Relaxed structures: Fm-3m Co2MnSi(110) on Pnma SrHfO3(001)

2 cells of Co2MnSi(110) on 1 of SrHfO3(001), with [001] along [100]; the film is strained by +3.7% and +3.4% in the plane and −3.9% along its normal. The learned potential PET-MAD placed the film on the substrate, for up to three pairs of terminations. DFT then relaxed up to 6 Å on each side of the interface, with the rest of the substrate held and the rest of the film rigid, and the same atoms of each slab alone.

The interface (24 Co, 14 Hf, 12 Mn, 42 O, 12 Si and 14 Sr atoms), relaxed in r2SCAN+rVV10:
118
Lattice="5.779 0 0 0 8.1463 0 0 0 44.8" pbc="T T F"
O 1.903 0.051 7.167
O 1.902 4.026 7.167
O 5.577 6.112 7.697
Sr 3.018 6.114 7.872
Sr 3.037 2.041 8.029
O 5.605 2.039 8.116
Hf 0.235 4.12 8.128
Hf 0.235 8.103 8.127
O 4.115 4.258 9.284
O 4.116 7.964 9.284
O 1.126 4.311 9.856
O 1.126 7.907 9.854
O 2.74 2.038 10.557
Hf 2.921 0.008 10.929
Hf 2.921 4.067 10.93
Sr 0.147 2.038 10.988
Sr 5.608 6.111 10.975
O 2.985 6.111 11.319
O 4.516 0.291 12.218
O 4.516 3.782 12.218
O 1.627 0.291 12.582
O 1.627 3.782 12.582
O 0.079 6.11 13.448
Hf 0 0 13.84
Sr 3.031 2.037 13.81
Hf 0 4.073 13.84
Sr 2.748 6.11 13.87
O 5.7 2.037 14.233
O 4.152 4.364 15.099
O 4.152 7.855 15.099
O 1.263 4.364 15.463
O 1.263 7.855 15.463
O 2.81 2.037 16.328
Hf 2.889 0 16.721
Hf 2.889 4.073 16.721
Sr 5.638 6.11 16.691
Sr 0.141 2.037 16.751
O 2.969 6.11 17.114
O 4.516 0.291 17.98
O 4.516 3.782 17.98
O 1.627 0.291 18.343
O 1.627 3.782 18.343
O 0.079 6.11 19.209
Hf 0 0 19.602
Sr 3.031 2.037 19.572
Hf 0 4.073 19.602
Sr 2.748 6.11 19.631
O 5.7 2.037 19.994
O 4.152 4.364 20.86
O 4.152 7.855 20.86
O 1.277 4.354 21.226
O 1.276 7.865 21.226
O 2.825 2.036 22.144
Sr 0.163 2.036 22.511
Hf 2.893 4.079 22.489
Sr 5.649 6.109 22.475
Hf 2.893 8.14 22.49
O 2.991 6.109 22.847
O 4.633 0.22 23.64
O 4.633 3.852 23.641
O 1.656 0.215 24.155
O 1.656 3.856 24.154
O 0.136 6.109 25.097
Sr 2.72 6.109 25.322
Hf 5.688 0.01 25.35
Sr 2.942 2.036 25.386
Hf 5.688 4.061 25.35
O 5.758 2.035 25.654
O 3.89 4.188 26.224
O 3.889 8.029 26.223
Co 5.565 2.03 28.086
Mn 3.999 4.075 28.105
Mn 3.999 8.131 28.104
Co 5.548 6.102 28.221
Co 2.486 2.029 28.332
Si 1.122 4.073 28.327
Co 2.483 6.102 28.345
Si 1.121 8.132 28.326
Si 4.029 2.029 30.089
Si 4.018 6.101 30.116
Mn 1.075 2.028 30.177
Co 2.571 4.063 30.171
Co 5.428 4.06 30.153
Mn 1.091 6.103 30.204
Co 2.572 8.141 30.17
Co 5.427 8.143 30.153
Co 2.579 2.028 32.075
Co 5.404 2.028 32.082
Si 1.113 4.061 32.08
Mn 3.995 4.062 32.084
Co 2.585 6.101 32.087
Co 5.404 6.101 32.09
Si 1.113 8.142 32.08
Mn 3.995 8.139 32.084
Mn 1.107 2.034 34.009
Si 3.997 2.034 34.009
Co 2.552 4.07 34.009
Co 5.441 4.07 34.009
Mn 1.107 6.107 34.009
Si 3.997 6.107 34.009
Co 2.552 8.143 34.009
Co 5.441 8.143 34.009
Co 2.552 2.034 35.903
Co 5.441 2.034 35.903
Si 1.107 4.07 35.903
Mn 3.997 4.07 35.903
Co 2.552 6.107 35.903
Co 5.441 6.107 35.903
Si 1.107 8.143 35.903
Mn 3.997 8.143 35.903
Mn 1.107 2.034 37.797
Si 3.997 2.034 37.797
Co 2.552 4.07 37.797
Co 5.441 4.07 37.797
Mn 1.107 6.107 37.797
Si 3.997 6.107 37.797
Co 2.552 8.143 37.797
Co 5.441 8.143 37.797

The strained slab of Fm-3m Co2MnSi(110) alone (24 Co, 12 Mn and 12 Si atoms), relaxed in r2SCAN+rVV10:
48
Lattice="5.779 0 0 0 8.1463 0 0 0 23.04" pbc="T T F"
Mn 3.99 4.066 6.628
Mn 3.99 8.139 6.628
Co 2.455 2.029 6.654
Co 5.524 2.029 6.654
Co 2.455 6.102 6.654
Co 5.524 6.102 6.654
Si 1.1 4.066 6.81
Si 1.1 8.139 6.81
Mn 1.1 2.029 8.632
Si 3.99 2.029 8.558
Co 2.551 4.066 8.614
Co 5.429 4.066 8.614
Mn 1.1 6.102 8.632
Si 3.99 6.102 8.558
Co 2.551 8.139 8.614
Co 5.429 8.139 8.614
Co 2.574 2.029 10.536
Co 5.405 2.029 10.536
Si 1.1 4.066 10.54
Mn 3.99 4.066 10.543
Co 2.574 6.102 10.536
Co 5.405 6.102 10.536
Si 1.1 8.139 10.54
Mn 3.99 8.139 10.543
Mn 1.1 2.029 12.467
Si 3.99 2.029 12.467
Co 2.545 4.066 12.467
Co 5.435 4.066 12.467
Mn 1.1 6.102 12.467
Si 3.99 6.102 12.467
Co 2.545 8.139 12.467
Co 5.435 8.139 12.467
Co 2.545 2.029 14.361
Co 5.435 2.029 14.361
Si 1.1 4.066 14.361
Mn 3.99 4.066 14.361
Co 2.545 6.102 14.361
Co 5.435 6.102 14.361
Si 1.1 8.139 14.361
Mn 3.99 8.139 14.361
Mn 1.1 2.029 16.255
Si 3.99 2.029 16.255
Co 2.545 4.066 16.255
Co 5.435 4.066 16.255
Mn 1.1 6.102 16.255
Si 3.99 6.102 16.255
Co 2.545 8.139 16.255
Co 5.435 8.139 16.255

The interface (24 Co, 14 Hf, 12 Mn, 42 O, 12 Si and 14 Sr atoms), relaxed in r2SCAN+rVV10:
118
Lattice="5.779 0 0 0 8.1463 0 0 0 44.8" pbc="T T F"
O 3.834 0.053 7.1
O 1.865 3.99 7.211
O 0.08 6.12 7.799
Sr 2.809 6.144 8.028
Sr 2.91 2.06 8.129
Hf 5.471 8.093 8.133
Hf 0.217 4.112 8.215
O 5.69 2.034 8.292
O 4.085 4.314 9.318
O 1.469 7.964 9.521
O 4.405 7.778 9.715
O 1.128 4.251 9.941
O 2.846 2.035 10.662
Hf 2.866 0.001 11.034
Sr 0.105 2.029 11.029
Hf 2.93 4.072 11.022
Sr 5.72 6.144 11.044
O 2.874 6.103 11.425
O 4.516 0.291 12.303
O 4.516 3.782 12.303
O 1.627 0.291 12.667
O 1.627 3.782 12.667
O 0.079 6.11 13.533
Hf 0 0 13.925
Sr 3.031 2.037 13.896
Hf 0 4.073 13.925
Sr 2.748 6.11 13.955
O 5.7 2.037 14.318
O 4.152 4.364 15.184
O 4.152 7.855 15.184
O 1.263 4.364 15.547
O 1.263 7.855 15.547
O 2.81 2.037 16.413
Hf 2.889 0 16.806
Sr 0.141 2.037 16.836
Hf 2.889 4.073 16.806
Sr 5.638 6.11 16.776
O 2.969 6.11 17.199
O 4.516 0.291 18.064
O 4.516 3.782 18.064
O 1.627 0.291 18.428
O 1.627 3.782 18.428
O 0.079 6.11 19.294
Hf 0 0 19.687
Sr 3.031 2.037 19.657
Hf 0 4.073 19.687
Sr 2.748 6.11 19.716
O 5.7 2.037 20.079
O 4.152 4.364 20.945
O 4.152 7.855 20.945
O 1.336 7.8 21.179
O 1.232 4.306 21.363
O 2.93 2.05 22.235
Hf 2.86 8.143 22.546
Sr 0.015 2.08 22.611
Hf 2.89 4.093 22.561
Sr 5.708 6.177 22.585
O 2.91 6.108 22.887
O 1.247 0.283 23.777
O 4.525 3.907 23.885
O 4.262 0.154 24.074
O 1.673 3.881 24.293
O 5.77 6.109 25.149
Sr 3.007 2.002 25.356
Sr 3.005 6.057 25.368
Hf 0.163 0.009 25.468
Hf 0.023 4.068 25.497
O 5.747 2.033 25.652
O 2.004 8.061 26.222
O 4.033 4.09 26.744
Co 0.478 1.989 28.095
Mn 2.007 8.072 28.123
Mn 1.979 3.992 28.173
Co 0.538 5.973 28.182
Co 3.526 1.944 28.298
Si 4.928 4.018 28.329
Co 3.545 6.043 28.299
Si 4.927 8.041 28.344
Si 2.021 1.947 30.117
Co 3.482 3.987 30.133
Si 2.04 6.036 30.128
Mn 4.967 1.958 30.16
Co 0.613 3.988 30.177
Mn 4.961 6.022 30.182
Co 0.616 8.067 30.156
Co 3.467 8.065 30.162
Co 0.633 1.953 32.084
Co 3.475 1.956 32.074
Mn 2.059 3.991 32.088
Si 4.933 3.991 32.083
Co 0.636 6.032 32.088
Co 3.471 6.032 32.082
Mn 2.051 8.067 32.09
Si 4.932 8.069 32.079
Si 2.052 1.951 34.012
Mn 4.941 1.951 34.012
Co 0.607 3.988 34.012
Co 3.497 3.988 34.012
Si 2.052 6.024 34.012
Mn 4.941 6.024 34.012
Co 0.607 8.061 34.012
Co 3.497 8.061 34.012
Co 0.607 1.951 35.906
Co 3.497 1.951 35.906
Mn 2.052 3.988 35.906
Si 4.941 3.988 35.906
Co 0.607 6.024 35.906
Co 3.497 6.024 35.906
Mn 2.052 8.061 35.906
Si 4.941 8.061 35.906
Si 2.052 1.951 37.8
Mn 4.941 1.951 37.8
Co 0.607 3.988 37.8
Co 3.497 3.988 37.8
Si 2.052 6.024 37.8
Mn 4.941 6.024 37.8
Co 0.607 8.061 37.8
Co 3.497 8.061 37.8
